Relaxed structures: NiAuTe4

One point defect at a time was put into NiAuTe4: Te vacancy (4-fold site); H interstitial. The perfect cell has 24 atoms. Its lattice was held, and the atoms relaxed.

NiAuTe4 (P2/m), relaxed in r2SCAN+rVV10:
{"group": "P2/m", "cell": {"a": 5.197, "b": 3.987, "c": 7.231, "beta": 90.66}, "sites": [["Au", "1f", 0, 0.5, 0.5], ["Ni", "1a", 0, 0, 0], ["Te", "2m", 0.2453, 0, 0.3149], ["Te", "2n", 0.2799, 0.5, 0.8744]]}

A neutral Te vacancy (4-fold site) in NiAuTe4 (P2/m), 24-atom cell, relaxed in r2SCAN (doubtful: the result may have an error that comes from the set-up or the analysis):
23
Lattice="-5.3939 0 7.2902 5.2711 0 7.4467 -5.3325 7.9952 -0.0783" pbc="T T T"
Te -3.887 6.065 0.734
Te -1.107 0.016 2.22
Te -1.107 3.981 2.22
Au 0.031 1.999 3.637
Au -5.348 5.981 3.613
Te -4.183 7.992 4.99
Te -4.165 3.966 5.051
Te -6.974 6.103 6.338
Te -1.642 5.89 6.416
Te -1.624 1.999 6.859
Ni -5.513 4.13 7.198
Ni -0.181 7.863 7.276
Ni -5.373 7.992 7.288
Ni -0.041 4.001 7.366
Te -3.949 5.928 8.103
Te 1.477 1.999 8.232
Te -1.27 0.011 9.652
Te -1.27 3.987 9.652
Au -0.057 1.999 11.03
Au -5.409 6.012 10.982
Te -4.245 4.001 12.358
Te 1.106 0.031 12.498
Te -1.447 1.999 13.942

A neutral Te vacancy (4-fold site) in NiAuTe4 (P2/m), 24-atom cell, relaxed in PBEsol (doubtful: the result may have an error that comes from the set-up or the analysis):
23
Lattice="-5.1611 0 6.9846 5.0245 0 7.1204 -5.0928 7.9623 -0.0679" pbc="T T T"
Te -3.744 6.022 0.878
Te -1.255 0.054 2.114
Te -1.255 3.927 2.114
Au -0.052 1.991 3.535
Au -5.135 5.95 3.458
Te -3.862 7.953 4.777
Te -3.778 3.959 4.882
Te -1.51 5.885 6.034
Te -6.603 6.059 5.966
Te -1.576 1.991 6.344
Ni -5.23 4.092 6.921
Ni -0.056 3.991 7.047
Ni -0.137 7.851 6.989
Ni -5.149 7.952 6.98
Te -3.812 5.921 7.93
Te 1.337 1.991 8.026
Te -1.403 0.008 9.224
Te -1.403 3.973 9.224
Au -5.203 5.993 10.511
Au -0.053 1.991 10.567
Te -3.931 3.99 11.829
Te 1.246 0.022 12.002
Te -1.308 1.991 13.189

A neutral Te vacancy (4-fold site) in NiAuTe4 (P2/m), 24-atom cell, relaxed in r2SCAN+rVV10 (doubtful: the result may have an error that comes from the set-up or the analysis):
23
Lattice="-5.2381 0 7.1404 5.1549 0 7.3204 -5.1965 7.9738 -0.09" pbc="T T T"
Te -3.79 6.034 0.782
Te -1.156 0.032 2.177
Te -1.156 3.955 2.177
Au -5.211 5.964 3.53
Au 0.045 1.993 3.562
Te -3.928 3.961 4.938
Te -3.994 7.971 4.874
Te -1.557 5.883 6.245
Te -6.754 6.077 6.155
Te -1.643 1.993 6.674
Ni -5.316 4.106 7.057
Ni -0.119 7.854 7.147
Ni -5.243 7.973 7.141
Ni -0.046 3.988 7.231
Te -3.832 5.927 8.013
Te 1.426 1.993 8.139
Te -1.32 0.008 9.49
Te -1.32 3.979 9.49
Au -0.019 1.993 10.827
Au -5.253 5.996 10.76
Te -4.035 3.99 12.105
Te 1.227 0.026 12.259
Te -1.335 1.993 13.609

A neutral H interstitial in NiAuTe4 (P2/m), 24-atom cell, relaxed in r2SCAN:
25
Lattice="-5.3939 0 7.2902 5.2711 0 7.4467 -5.3325 7.9952 -0.0783" pbc="T T T"
Te -3.911 6.003 0.76
Te -6.616 7.957 2.192
Te -1.191 3.989 2.286
Au -5.436 5.95 3.584
Au -0.08 1.944 3.671
Te -4.202 3.973 4.953
Te -4.239 7.933 4.998
Te -7.04 5.844 6.326
Te -1.629 5.949 6.441
Te -1.545 1.923 6.517
Ni -5.411 3.937 7.245
Ni -5.566 7.788 7.202
Ni -0.111 7.972 7.345
Ni -0.097 3.984 7.37
H 0.84 0.788 7.817
Te -3.977 5.942 8.107
Te -3.898 1.953 8.16
Te 1.66 2.376 8.467
Te -6.65 7.928 9.539
Te -1.369 3.955 9.635
Au -0.119 1.964 10.987
Au -5.413 5.986 10.975
Te -4.28 3.941 12.342
Te 1.066 0.004 12.432
Te -1.643 1.951 13.843

A neutral H interstitial in NiAuTe4 (P2/m), 24-atom cell, relaxed in PBEsol:
25
Lattice="-5.1611 0 6.9846 5.0245 0 7.1204 -5.0928 7.9623 -0.0679" pbc="T T T"
Te -3.792 5.982 0.883
Te -6.497 7.932 2.079
Te -1.317 3.994 2.171
Au -5.204 5.931 3.422
Au -0.078 1.944 3.502
Te -3.844 3.99 4.783
Te -3.869 7.906 4.79
Te -6.665 5.828 5.925
Te -1.495 5.922 6.019
Te -1.436 1.924 6.09
Ni -5.195 3.923 6.944
Ni -5.315 7.758 6.887
Ni -0.12 7.936 7.021
Ni -0.114 3.961 7.05
H 0.909 0.652 7.557
Te -3.806 1.953 7.936
Te -3.856 5.91 7.933
Te 1.466 2.337 8.233
Te -6.55 7.915 9.118
Te -1.531 3.941 9.209
Au -0.144 1.971 10.548
Au -5.178 5.991 10.508
Te -3.938 3.933 11.827
Te 1.201 0.009 11.926
Te -1.546 1.93 13.069

A neutral H interstitial in NiAuTe4 (P2/m), 24-atom cell, relaxed in r2SCAN+rVV10:
25
Lattice="-5.2381 0 7.1404 5.1549 0 7.3204 -5.1965 7.9738 -0.09" pbc="T T T"
Te -3.83 6 0.81
Te -6.545 7.937 2.139
Te -1.25 3.984 2.25
Au -5.296 5.938 3.499
Au -0.071 1.94 3.598
Te -3.982 3.982 4.847
Te -4.016 7.916 4.876
Te -6.825 5.831 6.126
Te -1.544 5.919 6.248
Te -1.473 1.921 6.327
Ni -5.398 7.763 7.045
Ni -5.265 3.927 7.091
Ni -0.077 3.972 7.238
Ni -0.093 7.95 7.201
H 0.869 0.745 7.709
Te -3.867 5.923 8.015
Te -3.807 1.958 8.053
Te 1.602 2.354 8.376
Te -6.552 7.91 9.353
Te -1.426 3.941 9.469
Au -0.093 1.966 10.797
Au -5.235 5.983 10.752
Te -4.048 3.936 12.087
Te 1.181 0.01 12.197
Te -1.554 1.931 13.486
